Relaxed structures from a DFT study of the aqueous cleavage of the Sn-O bond of Sn(OH)3-OSn(OH)3 (a cluster model of SnO2) by HF with H3O⁺; 3 further explicit waters, its parts already together

They can include metastable forms and fragments. Learned potentials proposed many of the starting structures.

The reactants' complex (1 F, 16 H, 11 O and 2 Sn atoms, charge +1, singlet), relaxed in B3LYP-D4 in a continuum of water:
30
pbc="F F F"
O 0.381 -0.372 2.76
Sn 1.615 0.325 1.104
O 3.287 -0.49 1.842
O 1.704 2.207 1.784
O -0.217 0.804 0.227
Sn -2.027 -0.266 -0.192
O 1.315 -1.659 0.251
O -0.782 -1.472 -1.239
O -3.798 -1.112 -0.63
F -0.969 2.29 -2.814
O -2.51 1.458 -1.125
O 2.451 0.76 -0.83
O -2.011 -0.564 1.799
O 0.871 0.189 -2.745
H 0.7 -1.183 3.193
H 3.708 0.108 2.481
H 2.603 2.436 2.07
H 0.514 -1.731 -0.368
H -1.224 -2.251 -1.616
H -3.92 -1.944 -0.144
H 0.294 0.971 -2.872
H -1.623 1.953 -2.122
H -3.428 1.457 -1.447
H -0.303 1.762 0.092
H 3.316 0.348 -0.999
H 1.833 0.534 -1.635
H -2.694 -1.186 2.101
H -0.59 -0.526 2.49
H 1.229 -2.367 0.913
H 0.277 -0.478 -2.329

The products' complex (1 F, 16 H, 11 O and 2 Sn atoms, charge +1, singlet), relaxed in B3LYP-D4 in a continuum of water:
30
pbc="F F F"
O 0.164 -2.045 -0.644
Sn -0.881 -2.023 1.082
O 0.773 -2.663 2.073
O -2.089 -3.558 1.422
O -1.14 -0.328 2.152
Sn 0.268 2.012 -0.811
O 2.182 2.455 -1.164
O 0.677 0.151 -1.807
O -0.193 2.85 -2.824
F -0.234 3.779 -0.026
O 2.509 -0.587 1.512
O -1.638 1.353 -0.806
O 0.679 1.223 1.112
O -2.38 -1.016 -0.173
H 1.008 -2.514 -0.53
H 0.618 -2.798 3.022
H -2.985 -3.39 1.084
H 2.389 3.36 -0.881
H 0.466 -0.734 -1.315
H -0.912 2.411 -3.315
H -0.826 -0.452 3.064
H 3.005 -0.846 0.72
H 0.563 2.914 -3.435
H 1.969 -1.383 1.754
H -2.241 2.003 -0.409
H 1.58 0.076 -2.158
H -0.098 0.736 1.542
H 1.454 0.567 1.195
H -2.595 -1.486 -0.996
H -2.091 -0.068 -0.441

An intermediate (1 F, 16 H, 11 O and 2 Sn atoms, charge +1, singlet), relaxed in B3LYP-D4 in a continuum of water:
30
pbc="F F F"
O 1.528 -0.902 2.331
Sn 1.856 -0.511 0.164
O 3.181 0.926 0.632
O 3.243 -1.942 -0.08
O 0.24 0.875 0.386
Sn -1.477 1.357 -0.712
O 1.753 0.031 -1.951
O -0.193 1.677 -2.262
O -3.269 1.571 -1.582
F -1.395 3.195 0.063
O -2.43 0.67 1.136
O 0.346 -1.866 -0.132
O -1.63 -0.744 -1.266
O -1.129 -1.407 2.126
H 1.842 -0.194 2.92
H 2.757 1.8 0.648
H 4.137 -1.578 0.02
H 1.01 0.708 -2.173
H -0.641 1.659 -3.123
H -3.548 2.5 -1.572
H -1.608 -2.088 2.624
H -0.787 -1.838 1.307
H -3.379 0.478 1.045
H 0.263 1.319 1.25
H -1.999 -0.139 1.561
H 0.671 -2.72 -0.461
H -0.848 -1.295 -0.891
H -1.643 -0.884 -2.228
H 2.585 0.388 -2.306
H 0.564 -1.046 2.528
